Relaxed point defects in BiPm3O6 (Ia-3)

Each is one defect in a periodic cell, named by the atoms that it adds and removes. Nearby atoms may have rearranged, and its site needn't be the most stable one. Unless it was free, the lattice is the bulk crystal's, which may come from another functional.

O in place of one Bi atom (Bi7O49Pm24, charge -2, atomic moments summing to 0.9 μB), loosely relaxed in r2SCAN:
80
Lattice="0 0 -11.0492 0 11.0492 0 11.0492 0 0" pbc="T T T"
Pm 2.755 5.136 -11.026
Pm 5.514 2.778 -10.759
Pm 0.013 8.302 -10.749
O 4.241 1.113 -10.156
O 9.478 9.78 -10.002
O 0.977 4.101 -9.924
O 1.684 6.9 -9.867
O 6.66 6.958 -9.825
O 7.428 4.053 -9.732
O 4.437 4.498 -9.691
O 4.299 9.299 -9.749
O 9.741 1.797 -9.618
O 1.291 9.974 -9.508
O 9.668 6.753 -9.448
O 6.976 1.291 -9.229
Bi 8.183 8.279 -8.436
Pm 5.126 0.015 -8.261
Bi 8.298 2.714 -8.306
Pm 0.305 5.5 -8.333
Bi 2.731 8.325 -8.283
Pm 10.68 10.992 -8.315
Pm 5.827 5.44 -8.212
O 9.568 4.16 -7.388
O 4.104 6.781 -7.389
O 6.754 9.762 -7.184
O 6.869 3.551 -6.992
O 7.396 6.885 -6.952
O 9.734 9.346 -6.965
O 9.153 1.36 -6.879
O 1.157 7.22 -6.89
O 1.046 0.856 -6.84
O 4.441 1.451 -6.689
O 3.9 9.651 -6.685
O 1.338 4.348 -6.586
Pm 0.016 2.732 -5.929
Pm 5.518 8.087 -5.896
Pm 2.725 5.839 -5.625
Pm 8.146 10.649 -5.599
Pm 2.772 0.303 -5.542
Pm 8.052 5.162 -5.503
O 5.664 5.442 -5.485
Pm 5.42 2.81 -5.216
Pm 10.993 8.286 -5.24
O 7.002 1.23 -4.408
O 9.751 3.891 -4.355
O 9.241 6.87 -4.331
O 1.62 9.663 -4.311
O 3.6 4.108 -4.243
O 4.114 7.321 -4.191
O 6.713 9.281 -4.187
O 1.209 1.747 -4.113
O 1.201 6.663 -4.018
O 9.695 9.929 -4.001
O 4.119 1.261 -3.747
O 6.924 4.075 -3.604
Pm 5.164 5.525 -2.979
Bi 8.308 2.602 -2.881
Pm 10.643 5.452 -2.895
Bi 2.642 8.185 -2.775
Pm 0.317 11.03 -2.779
Pm 5.81 10.998 -2.766
Bi 2.726 2.752 -2.745
Bi 8.285 8.291 -2.749
O 1.299 4.25 -1.786
O 6.879 6.713 -1.781
O 4.117 9.72 -1.751
O 4.279 3.787 -1.454
O 9.804 1.007 -1.439
O 6.771 1.633 -1.393
O 9.329 4.082 -1.326
O 3.89 6.727 -1.294
O 9.887 7.049 -1.344
O 1.088 9.487 -1.334
O 1.695 1.371 -1.216
O 7.039 9.715 -1.144
Pm 11.023 2.777 -0.358
Pm 5.445 8.162 -0.378
Pm 8.311 5.813 -0.054
Pm 8.24 0.307 -0.014
Pm 2.8 10.696 -0.044

Pm in place of one O atom (Bi8O47Pm25, charge +1), loosely relaxed in r2SCAN:
80
Lattice="0 0 -11.0492 0 11.0492 0 11.0492 0 0" pbc="T T T"
Pm 8.257 0.333 -11.025
Pm 2.759 5.193 -11.002
Pm 2.739 10.702 -11.048
Pm 0.013 8.263 -10.696
O 4.106 1.347 -9.919
O 7.082 4.287 -9.924
O 1.675 6.869 -9.799
O 6.822 7.354 -9.758
O 4.274 9.302 -9.803
O 9.363 9.697 -9.827
O 9.743 1.687 -9.701
O 1.089 3.991 -9.747
O 4.293 4.493 -9.447
O 9.759 6.685 -9.43
O 1.295 9.785 -9.403
O 6.747 1.338 -9.265
Bi 2.149 2.096 -8.726
Pm 5.92 5.818 -8.368
Pm 5.286 10.676 -8.383
Bi 8.414 2.771 -8.289
Bi 2.675 8.243 -8.268
Bi 8.434 8.263 -8.252
Pm 10.705 11.036 -8.319
Pm 5.039 2.754 -8.207
Pm 0.343 5.498 -8.212
O 4.198 6.758 -7.178
O 6.942 9.755 -7.196
O 9.655 4.348 -7.118
O 1.172 1.007 -6.914
O 1.197 7.215 -6.85
O 9.323 1.37 -6.796
O 6.444 3.907 -6.816
O 9.913 9.438 -6.834
O 7.159 6.829 -6.677
O 3.976 9.749 -6.705
O 1.446 4.273 -6.542
Pm 11.047 2.761 -5.8
Pm 5.529 8.272 -5.815
Pm 2.79 0.302 -5.483
Pm 8.255 5.191 -5.483
Pm 2.751 5.833 -5.539
Pm 8.304 10.707 -5.539
Pm 0.023 8.298 -5.16
Pm 5.587 2.785 -4.875
O 7.246 1.3 -4.277
O 3.915 4.253 -4.304
O 9.393 6.85 -4.337
O 1.689 9.712 -4.298
O 9.845 3.875 -4.161
O 4.301 7.236 -4.169
O 6.773 9.379 -4.201
O 1.196 1.656 -4.131
O 4.224 1.203 -3.867
O 1.328 6.711 -3.884
O 9.746 9.866 -3.89
O 6.912 4.322 -3.757
Bi 8.416 2.734 -2.755
Bi 2.685 2.782 -2.767
Pm 10.732 5.52 -2.763
Pm 5.157 5.603 -2.773
Bi 8.34 8.294 -2.768
Pm 5.894 10.988 -2.786
Bi 2.741 8.27 -2.739
Pm 0.36 11.033 -2.741
O 6.877 6.741 -1.672
O 4.191 9.845 -1.682
O 1.315 4.3 -1.629
O 9.749 1.118 -1.548
O 6.78 1.582 -1.375
O 4.295 3.956 -1.386
O 9.898 7.16 -1.347
O 1.194 9.429 -1.289
O 1.702 1.344 -1.235
O 9.407 4.168 -1.185
O 3.876 6.844 -1.186
O 7.186 9.738 -1.203
Pm 5.533 8.291 -0.421
Pm 0.028 2.731 -0.318
Pm 5.654 2.896 -0.009
Pm 8.325 5.889 -0.03

Pm in place of one O atom (Bi8O47Pm25, charge +3), loosely relaxed in r2SCAN:
80
Lattice="0 0 -11.0492 0 11.0492 0 11.0492 0 0" pbc="T T T"
Pm 8.294 0.314 -11.036
Pm 2.752 5.206 -10.974
Pm 0 8.285 -10.723
O 4.2 1.221 -9.867
O 6.918 4.234 -9.905
O 1.071 4.119 -9.812
O 4.226 9.156 -9.777
O 9.377 9.692 -9.804
O 9.867 1.684 -9.678
O 1.717 6.964 -9.746
O 6.808 7.354 -9.749
O 9.746 6.663 -9.496
O 1.298 9.924 -9.477
O 6.886 1.244 -9.294
O 4.209 4.278 -9.326
Pm 5.311 10.592 -8.528
Pm 5.837 5.872 -8.366
Pm 5.372 2.746 -8.281
Bi 8.57 2.762 -8.325
Pm 0.286 5.532 -8.273
Bi 8.439 8.25 -8.254
Pm 10.733 11.009 -8.287
Bi 2.273 2.418 -8.22
Bi 2.589 8.322 -8.236
O 4.115 6.865 -7.246
O 6.986 9.745 -7.249
O 9.68 4.343 -7.086
O 1.231 0.981 -6.872
O 9.353 1.392 -6.795
O 1.556 4.044 -6.784
O 1.144 7.112 -6.823
O 9.937 9.44 -6.832
O 6.411 3.941 -6.743
O 7.085 6.814 -6.695
O 4.114 9.991 -6.707
Pm 11 2.745 -5.754
Pm 5.52 8.323 -5.836
Pm 2.752 5.829 -5.576
Pm 8.226 5.204 -5.473
Pm 8.309 10.688 -5.537
Pm 2.753 0.252 -5.366
Pm 11.045 8.265 -5.151
Pm 5.574 2.854 -4.84
O 7.216 1.301 -4.342
O 3.842 4.251 -4.284
O 9.356 6.854 -4.325
O 4.268 7.205 -4.252
O 1.653 9.684 -4.287
O 9.848 3.919 -4.173
O 6.771 9.38 -4.231
O 1.157 1.654 -4.097
O 4.24 1.213 -3.898
O 1.322 6.671 -3.924
O 9.733 9.864 -3.876
O 6.869 4.308 -3.731
Bi 8.436 2.712 -2.754
Pm 10.714 5.541 -2.755
Pm 5.121 5.63 -2.78
Bi 8.331 8.285 -2.754
Pm 5.905 10.977 -2.818
Bi 2.661 2.806 -2.747
Bi 2.721 8.249 -2.741
Pm 0.329 11.024 -2.705
O 6.851 6.735 -1.674
O 4.192 9.835 -1.702
O 1.336 4.335 -1.648
O 9.76 1.157 -1.543
O 6.804 1.582 -1.425
O 4.271 3.971 -1.381
O 9.854 7.168 -1.338
O 1.21 9.4 -1.313
O 1.696 1.357 -1.166
O 9.382 4.151 -1.191
O 3.854 6.843 -1.199
O 7.174 9.749 -1.19
Pm 5.53 8.274 -0.447
Pm 0.054 2.794 -0.316
Pm 5.562 2.784 -0.095
Pm 8.269 5.847 -0.033
Pm 2.783 10.72 -0.032

Pm in place of one O atom (Bi8O47Pm25, charge +5), loosely relaxed in r2SCAN:
80
Lattice="0 0 -11.0492 0 11.0492 0 11.0492 0 0" pbc="T T T"
Pm 2.781 5.218 -11.016
Pm 11.01 8.252 -10.74
O 6.783 4.157 -9.879
O 4.149 1.239 -9.793
O 4.168 9.107 -9.791
O 9.375 9.665 -9.779
O 1.693 6.89 -9.74
O 6.806 7.367 -9.715
O 9.94 1.657 -9.649
O 1.237 3.729 -9.563
O 9.761 6.575 -9.518
O 1.275 9.878 -9.509
O 6.919 1.161 -9.348
O 4.135 4.318 -9.294
Pm 5.365 10.535 -8.606
Pm 5.633 2.799 -8.412
Bi 8.693 2.706 -8.279
Pm 0.296 5.566 -8.253
Pm 5.77 5.931 -8.33
Bi 2.562 8.334 -8.272
Pm 10.776 10.972 -8.274
Bi 2.513 2.84 -8.163
Bi 8.453 8.235 -8.22
O 7.027 9.721 -7.263
O 4.088 6.949 -7.224
O 1.34 1.239 -7.144
O 9.71 4.321 -7.115
O 9.43 1.384 -6.764
O 1.08 7.112 -6.822
O 9.961 9.458 -6.804
O 6.36 3.937 -6.706
O 1.64 4.167 -6.713
O 7.04 6.811 -6.662
O 4.18 10.156 -6.744
Pm 11.037 2.78 -5.758
Pm 5.519 8.382 -5.835
Pm 8.218 5.204 -5.469
Pm 2.757 5.936 -5.515
Pm 8.318 10.687 -5.516
Pm 2.678 0.251 -5.418
Pm 11.008 8.247 -5.122
Pm 5.585 2.873 -4.826
O 7.201 1.307 -4.352
O 3.844 4.28 -4.326
O 9.336 6.829 -4.313
O 1.661 9.676 -4.33
O 1.113 1.589 -4.174
O 9.852 3.915 -4.174
O 4.287 7.253 -4.224
O 6.769 9.406 -4.238
O 4.152 1.238 -3.947
O 1.31 6.691 -3.857
O 9.716 9.84 -3.844
O 6.878 4.295 -3.712
Bi 8.426 2.7 -2.765
Bi 2.605 2.838 -2.814
Pm 5.125 5.637 -2.793
Bi 8.295 8.27 -2.752
Pm 5.872 10.968 -2.841
Pm 10.682 5.54 -2.726
Bi 2.721 8.264 -2.727
Pm 0.321 10.998 -2.721
O 4.186 9.849 -1.677
O 6.827 6.709 -1.644
O 9.794 1.156 -1.53
O 4.207 3.925 -1.452
O 1.283 4.361 -1.522
O 6.787 1.564 -1.449
O 9.788 7.146 -1.322
O 1.19 9.389 -1.314
O 1.735 1.375 -1.213
O 9.367 4.122 -1.157
O 3.85 6.814 -1.197
O 7.153 9.746 -1.205
Pm 0.032 2.737 -0.353
Pm 5.528 8.261 -0.449
Pm 5.438 2.678 -0.179
Pm 8.304 0.275 -0.007
Pm 8.23 5.81 -0.021
Pm 2.757 10.7 -0.037

Pm in place of one O atom (Bi8O47Pm25, charge -1, atomic moments summing to 1.3 μB), loosely relaxed in r2SCAN:
80
Lattice="0 0 -11.0492 0 11.0492 0 11.0492 0 0" pbc="T T T"
Pm 8.293 0.271 -11.022
Pm 8.328 5.857 -11.024
Pm 2.811 5.154 -10.934
Pm 0.003 8.262 -10.681
O 4.239 1.271 -10.192
O 1.142 4.117 -9.881
O 9.898 1.445 -9.77
O 7.035 4.218 -9.819
O 6.774 7.286 -9.779
O 4.226 9.217 -9.771
O 9.368 9.636 -9.817
O 1.757 6.93 -9.737
O 6.83 1.057 -9.493
O 1.253 9.834 -9.459
O 4.37 4.301 -9.432
O 9.769 6.718 -9.43
Bi 8.847 3.231 -8.677
Pm 5.216 10.694 -8.469
Bi 2.605 1.99 -8.429
Pm 0.329 5.434 -8.269
Pm 5.737 5.859 -8.332
Bi 8.392 8.268 -8.251
Pm 10.717 0.004 -8.235
Pm 5.789 2.692 -8.236
Bi 2.566 8.323 -8.216
O 4.083 6.868 -7.192
O 6.908 9.768 -7.246
O 1.275 0.993 -6.857
O 9.684 4.495 -6.939
O 1.115 7.191 -6.842
O 9.854 9.382 -6.843
O 6.204 4.205 -6.678
O 7.1 6.875 -6.686
O 9.553 1.296 -6.64
O 1.502 4.24 -6.612
O 4.049 9.852 -6.629
Pm 0.001 2.772 -5.772
Pm 5.523 8.322 -5.808
Pm 2.699 5.826 -5.56
Pm 8.279 10.79 -5.603
Pm 8.166 5.21 -5.47
Pm 2.77 0.238 -5.391
Pm 10.995 8.269 -5.156
Pm 5.525 2.819 -4.889
O 7.182 1.302 -4.294
O 3.804 4.249 -4.256
O 9.321 6.86 -4.303
O 1.63 9.68 -4.297
O 9.833 3.905 -4.152
O 4.268 7.245 -4.18
O 6.765 9.362 -4.184
O 1.182 1.664 -4.08
O 4.223 1.187 -3.883
O 1.275 6.696 -3.914
O 9.698 9.882 -3.898
O 6.833 4.305 -3.744
Bi 8.41 2.706 -2.76
Pm 10.695 5.511 -2.76
Pm 5.12 5.61 -2.776
Bi 8.307 8.3 -2.76
Pm 5.89 10.988 -2.792
Pm 0.3 0.001 -2.724
Bi 2.644 2.784 -2.707
Bi 2.706 8.252 -2.732
O 1.331 4.319 -1.684
O 6.858 6.719 -1.666
O 4.145 9.825 -1.707
O 9.729 1.179 -1.618
O 6.806 1.572 -1.438
O 4.284 3.977 -1.394
O 9.871 7.135 -1.313
O 1.144 9.426 -1.314
O 1.621 1.344 -1.163
O 9.354 4.167 -1.217
O 3.853 6.849 -1.195
O 7.132 9.711 -1.206
Pm 5.514 8.268 -0.42
Pm 11.041 2.806 -0.233
Pm 5.579 2.803 -0.076
Pm 2.717 10.728 -0.007

Pm in place of one O atom (Bi8O47Pm25, charge +2, atomic moments summing to 0.5 μB), loosely relaxed in r2SCAN:
80
Lattice="0 0 -11.0492 0 11.0492 0 11.0492 0 0" pbc="T T T"
Pm 8.264 0.33 -11.032
Pm 2.768 5.201 -11
Pm 0.007 8.265 -10.704
O 4.075 1.297 -9.854
O 7.05 4.276 -9.919
O 1.697 6.888 -9.779
O 6.832 7.366 -9.754
O 4.278 9.26 -9.815
O 9.357 9.692 -9.82
O 9.728 1.703 -9.696
O 1.127 3.984 -9.724
O 9.772 6.668 -9.454
O 4.288 4.436 -9.419
O 1.293 9.817 -9.423
O 6.718 1.352 -9.25
Bi 2.099 2.125 -8.736
Pm 5.912 5.84 -8.367
Pm 5.314 10.631 -8.447
Bi 8.411 2.774 -8.286
Bi 2.643 8.267 -8.268
Pm 10.694 11.034 -8.316
Pm 5.016 2.769 -8.177
Pm 0.339 5.503 -8.206
Bi 8.455 8.244 -8.247
O 4.181 6.798 -7.205
O 6.97 9.743 -7.231
O 9.648 4.352 -7.114
O 1.204 1.002 -6.933
O 1.187 7.206 -6.85
O 9.33 1.372 -6.798
O 6.401 3.912 -6.794
O 9.927 9.441 -6.831
O 7.135 6.824 -6.671
O 4.037 9.881 -6.719
O 1.459 4.252 -6.562
Pm 11.043 2.762 -5.796
Pm 5.525 8.296 -5.825
Pm 8.256 5.201 -5.475
Pm 2.752 5.833 -5.549
Pm 8.317 10.699 -5.539
Pm 2.754 0.291 -5.429
Pm 0.019 8.29 -5.157
Pm 5.61 2.814 -4.849
O 7.247 1.299 -4.292
O 3.916 4.258 -4.303
O 9.394 6.846 -4.336
O 1.688 9.71 -4.299
O 9.849 3.883 -4.161
O 4.302 7.24 -4.183
O 6.774 9.385 -4.218
O 1.183 1.646 -4.126
O 4.229 1.214 -3.886
O 1.336 6.704 -3.892
O 9.747 9.862 -3.887
O 6.913 4.309 -3.737
Bi 8.434 2.731 -2.754
Bi 2.677 2.794 -2.761
Pm 10.738 5.524 -2.761
Pm 5.153 5.606 -2.771
Bi 8.342 8.289 -2.769
Pm 5.901 10.987 -2.799
Bi 2.748 8.256 -2.745
Pm 0.347 11.026 -2.729
O 6.878 6.734 -1.677
O 4.197 9.842 -1.693
O 1.324 4.311 -1.606
O 9.758 1.119 -1.531
O 6.784 1.585 -1.378
O 4.295 3.944 -1.374
O 9.89 7.162 -1.351
O 1.194 9.419 -1.297
O 1.711 1.349 -1.23
O 9.412 4.16 -1.187
O 3.875 6.837 -1.193
O 7.189 9.743 -1.209
Pm 5.546 8.282 -0.44
Pm 0.029 2.733 -0.314
Pm 5.642 2.859 -0.004
Pm 8.319 5.875 -0.033
Pm 2.743 10.689 -0.025

Pm in place of one O atom (Bi8O47Pm25, charge +4, atomic moments summing to 0.6 μB), loosely relaxed in r2SCAN:
80
Lattice="0 0 -11.0492 0 11.0492 0 11.0492 0 0" pbc="T T T"
Pm 8.31 0.29 -11.048
Pm 2.759 5.21 -11.007
Pm 11.027 8.268 -10.73
O 6.822 4.184 -9.871
O 4.186 1.23 -9.844
O 1.689 6.907 -9.756
O 4.216 9.151 -9.78
O 9.385 9.682 -9.797
O 9.959 1.652 -9.661
O 1.143 3.917 -9.675
O 6.796 7.346 -9.732
O 9.74 6.621 -9.499
O 1.299 9.896 -9.483
O 6.934 1.195 -9.31
O 4.148 4.262 -9.279
Pm 5.301 10.595 -8.53
Bi 2.417 2.711 -8.258
Bi 8.674 2.728 -8.312
Pm 5.562 2.761 -8.332
Pm 0.286 5.573 -8.258
Pm 5.807 5.897 -8.334
Bi 2.593 8.319 -8.256
Pm 10.765 10.966 -8.263
Bi 8.423 8.25 -8.238
O 4.107 6.884 -7.221
O 6.981 9.744 -7.248
O 9.716 4.33 -7.101
O 1.297 1.144 -7.046
O 9.401 1.388 -6.773
O 1.623 4.119 -6.764
O 1.12 7.133 -6.819
O 9.928 9.437 -6.811
O 6.448 3.948 -6.729
O 7.078 6.823 -6.681
O 4.08 9.996 -6.73
Pm 11.04 2.763 -5.76
Pm 5.515 8.348 -5.828
Pm 8.239 5.207 -5.474
Pm 2.749 5.884 -5.534
Pm 8.303 10.689 -5.522
Pm 2.717 0.274 -5.419
Pm 11.026 8.265 -5.13
Pm 5.551 2.847 -4.871
O 7.194 1.309 -4.348
O 3.838 4.259 -4.299
O 9.351 6.846 -4.31
O 1.655 9.704 -4.315
O 9.854 3.91 -4.174
O 4.281 7.218 -4.234
O 6.763 9.4 -4.233
O 1.139 1.617 -4.14
O 4.178 1.226 -3.9
O 1.312 6.689 -3.882
O 9.718 9.855 -3.856
O 6.868 4.3 -3.746
Bi 8.408 2.712 -2.778
Bi 2.64 2.813 -2.792
Pm 5.126 5.623 -2.785
Bi 8.31 8.279 -2.75
Pm 5.884 10.976 -2.828
Pm 10.694 5.543 -2.738
Bi 2.722 8.265 -2.738
Pm 0.322 11.01 -2.71
O 6.836 6.718 -1.656
O 4.189 9.839 -1.687
O 1.304 4.359 -1.575
O 9.77 1.162 -1.548
O 6.796 1.57 -1.433
O 4.233 3.944 -1.409
O 9.807 7.157 -1.322
O 1.205 9.389 -1.314
O 1.711 1.362 -1.183
O 9.361 4.144 -1.178
O 3.846 6.83 -1.198
O 7.163 9.751 -1.195
Pm 0.028 2.768 -0.365
Pm 5.531 8.268 -0.443
Pm 5.491 2.722 -0.14
Pm 8.233 5.823 -0.02
Pm 2.773 10.705 -0.035

Pm in place of one O atom (Bi8O47Pm25, charge -2, atomic moments summing to 0.6 μB), loosely relaxed in r2SCAN:
80
Lattice="0 0 -11.0492 0 11.0492 0 11.0492 0 0" pbc="T T T"
Pm 8.285 0.268 -11.019
Pm 8.339 5.849 -11.011
Pm 2.71 10.748 -11.005
Pm 2.805 5.154 -10.929
Pm 0.006 8.233 -10.68
O 4.268 1.347 -10.348
O 1.083 4.174 -9.921
O 9.898 1.412 -9.785
O 7.045 4.236 -9.803
O 6.789 7.307 -9.785
O 4.239 9.22 -9.8
O 9.363 9.624 -9.838
O 1.753 6.914 -9.729
O 6.801 1.065 -9.506
O 4.411 4.418 -9.493
O 9.756 6.719 -9.396
O 1.212 9.743 -9.442
Bi 8.797 3.189 -8.642
Pm 5.233 10.668 -8.48
Bi 2.67 1.766 -8.438
Pm 5.684 2.714 -8.276
Pm 0.329 5.428 -8.252
Pm 5.762 5.879 -8.327
Bi 8.399 8.28 -8.251
Pm 10.743 0.002 -8.241
Bi 2.578 8.329 -8.217
O 4.112 6.851 -7.153
O 6.911 9.783 -7.197
O 9.651 4.483 -6.951
O 1.217 0.967 -6.787
O 1.133 7.243 -6.84
O 9.858 9.388 -6.836
O 9.532 1.303 -6.665
O 6.203 4.212 -6.687
O 7.144 6.888 -6.683
O 4.072 9.789 -6.598
O 1.412 4.349 -6.506
Pm 0.014 2.764 -5.78
Pm 5.548 8.307 -5.787
Pm 8.293 10.795 -5.601
Pm 8.164 5.203 -5.471
Pm 2.701 5.858 -5.533
Pm 2.791 0.221 -5.428
Pm 11 8.282 -5.147
Pm 5.516 2.828 -4.904
O 7.177 1.309 -4.314
O 3.8 4.245 -4.256
O 9.33 6.855 -4.305
O 1.624 9.697 -4.293
O 9.83 3.902 -4.162
O 4.281 7.259 -4.154
O 6.778 9.364 -4.161
O 1.191 1.679 -4.062
O 4.239 1.168 -3.925
O 1.271 6.722 -3.887
O 9.7 9.878 -3.883
O 6.825 4.31 -3.75
Bi 8.416 2.691 -2.779
Pm 10.698 5.498 -2.77
Pm 5.12 5.614 -2.783
Pm 5.881 10.994 -2.798
Pm 0.315 0.008 -2.72
Bi 2.655 2.764 -2.689
Bi 2.707 8.279 -2.704
Bi 8.314 8.299 -2.75
O 1.329 4.286 -1.721
O 6.859 6.703 -1.656
O 4.153 9.833 -1.705
O 9.714 1.17 -1.636
O 6.825 1.563 -1.461
O 4.281 4.005 -1.411
O 9.87 7.108 -1.312
O 1.144 9.422 -1.301
O 1.592 1.332 -1.156
O 9.343 4.158 -1.224
O 3.839 6.86 -1.195
O 7.14 9.701 -1.212
Pm 5.512 8.267 -0.429
Pm 11.03 2.802 -0.214
Pm 5.63 2.856 -0.125

Bi in place of one O atom (Bi9O47Pm24, charge +1), loosely relaxed in r2SCAN:
80
Lattice="0 0 -11.0492 0 11.0492 0 11.0492 0 0" pbc="T T T"
Pm 2.765 10.687 -11.045
Pm 11.042 8.31 -10.751
Pm 5.519 2.754 -10.7
O 7.158 4.21 -9.87
O 1.035 4.108 -9.816
O 1.662 6.962 -9.774
O 4.205 9.146 -9.777
O 9.437 9.712 -9.839
O 4.025 1.158 -9.726
O 9.837 1.722 -9.675
O 6.752 7.259 -9.684
O 6.968 0.97 -9.589
O 4.109 4.537 -9.62
O 9.746 6.713 -9.513
O 1.293 9.888 -9.463
Pm 5.404 10.613 -8.567
Bi 8.323 2.633 -8.354
Bi 2.438 2.806 -8.445
Pm 0.235 5.577 -8.275
Pm 5.778 5.571 -8.343
Bi 2.646 8.301 -8.252
Pm 10.718 11.018 -8.283
Bi 8.359 8.198 -8.241
Bi 5.202 2.445 -7.535
O 1.366 1.194 -7.15
O 9.606 4.287 -7.211
O 4.134 6.789 -7.219
O 6.993 9.725 -7.209
O 9.41 1.328 -6.757
O 1.589 4.156 -6.83
O 1.135 7.108 -6.799
O 9.932 9.445 -6.813
O 4.073 9.9 -6.77
O 7.154 6.825 -6.746
O 6.352 4.065 -6.484
Pm 11.016 2.755 -5.86
Pm 5.533 8.288 -5.879
Pm 2.77 5.833 -5.552
Pm 2.789 0.338 -5.511
Pm 8.24 5.179 -5.499
Pm 8.297 10.711 -5.52
Pm 0.01 8.296 -5.161
Pm 5.603 2.845 -4.611
O 9.398 6.849 -4.379
O 1.671 9.766 -4.404
O 4.33 7.154 -4.254
O 7.293 1.319 -4.22
O 1.182 1.641 -4.208
O 9.878 3.924 -4.232
O 3.791 4.238 -4.2
O 6.72 9.418 -4.235
O 4.229 1.131 -3.894
O 1.368 6.743 -3.864
O 9.719 9.845 -3.831
O 6.938 4.425 -3.666
Pm 0.377 0.009 -2.774
Pm 10.707 5.545 -2.8
Bi 2.791 8.327 -2.818
Bi 8.295 8.255 -2.804
Bi 2.714 2.785 -2.688
Bi 8.379 2.754 -2.687
Pm 5.13 5.591 -2.714
Pm 5.907 11.002 -2.747
O 9.801 1.222 -1.65
O 1.316 4.288 -1.724
O 6.823 6.724 -1.613
O 4.235 9.865 -1.617
O 6.752 1.683 -1.367
O 9.84 7.21 -1.389
O 1.237 9.384 -1.378
O 4.297 3.862 -1.346
O 3.826 6.914 -1.264
O 9.45 4.235 -1.192
O 7.199 9.682 -1.222
O 1.649 1.329 -1.121
Pm 11.047 2.801 -0.352
Pm 5.534 8.251 -0.398
Pm 8.363 0.26 -0.091
Pm 2.695 5.3 -0.052
Pm 8.279 5.865 -0.015

Bi in place of one O atom (Bi9O47Pm24, charge +3), loosely relaxed in r2SCAN:
80
Lattice="0 0 -11.0492 0 11.0492 0 11.0492 0 0" pbc="T T T"
Pm 2.791 5.174 -10.999
Pm 5.668 2.706 -10.842
Pm 0.034 8.273 -10.742
O 7.112 4.235 -9.868
O 9.434 9.676 -9.856
O 1.068 4.075 -9.771
O 4.237 9.188 -9.782
O 4.052 1.261 -9.692
O 9.869 1.745 -9.66
O 1.745 6.926 -9.733
O 6.795 7.336 -9.74
O 7.001 0.999 -9.615
O 9.771 6.692 -9.515
O 1.297 9.906 -9.467
O 4.253 4.142 -9.186
Pm 5.437 10.642 -8.595
Bi 2.107 2.586 -8.395
Bi 8.351 2.649 -8.35
Pm 5.885 5.764 -8.334
Bi 8.41 8.242 -8.259
Bi 2.64 8.327 -8.26
Pm 10.673 10.981 -8.292
Pm 0.232 5.574 -8.249
Bi 4.946 2.598 -7.799
O 4.149 6.848 -7.251
O 9.59 4.285 -7.183
O 7.02 9.756 -7.227
O 1.229 1.072 -7.007
O 9.356 1.329 -6.769
O 1.529 4.063 -6.827
O 1.163 7.103 -6.813
O 9.934 9.415 -6.819
O 6.262 4.067 -6.689
O 7.143 6.857 -6.724
O 4.174 10.088 -6.736
Pm 5.524 8.352 -5.869
Pm 10.942 2.738 -5.786
Pm 2.782 5.835 -5.565
Pm 8.24 5.217 -5.498
Pm 8.324 10.686 -5.506
Pm 2.73 0.293 -5.44
Pm 0.02 8.277 -5.155
Pm 5.589 2.887 -4.781
O 9.413 6.83 -4.381
O 7.233 1.337 -4.327
O 4.3 7.18 -4.256
O 1.69 9.725 -4.329
O 9.847 3.938 -4.201
O 3.805 4.234 -4.208
O 6.74 9.415 -4.242
O 1.198 1.694 -4.123
O 4.222 1.209 -3.957
O 1.368 6.701 -3.909
O 9.746 9.845 -3.834
O 6.872 4.377 -3.745
Pm 10.734 5.556 -2.779
Bi 2.758 8.274 -2.767
Bi 8.299 8.261 -2.801
Pm 5.887 11.012 -2.814
Bi 2.722 2.777 -2.69
Bi 8.381 2.754 -2.744
Pm 5.119 5.595 -2.718
Pm 0.373 11.047 -2.735
O 9.799 1.239 -1.662
O 6.831 6.728 -1.654
O 4.209 9.864 -1.671
O 1.379 4.359 -1.612
O 6.787 1.62 -1.427
O 9.858 7.207 -1.383
O 1.244 9.414 -1.33
O 7.195 9.701 -1.268
O 4.345 3.922 -1.232
O 9.413 4.217 -1.224
O 3.829 6.844 -1.183
O 1.658 1.357 -1.112
Pm 11.028 2.815 -0.365
Pm 5.534 8.276 -0.438
Pm 8.386 0.232 -0.126
Pm 8.288 5.881 -0.038
Pm 2.772 10.712 -0.006
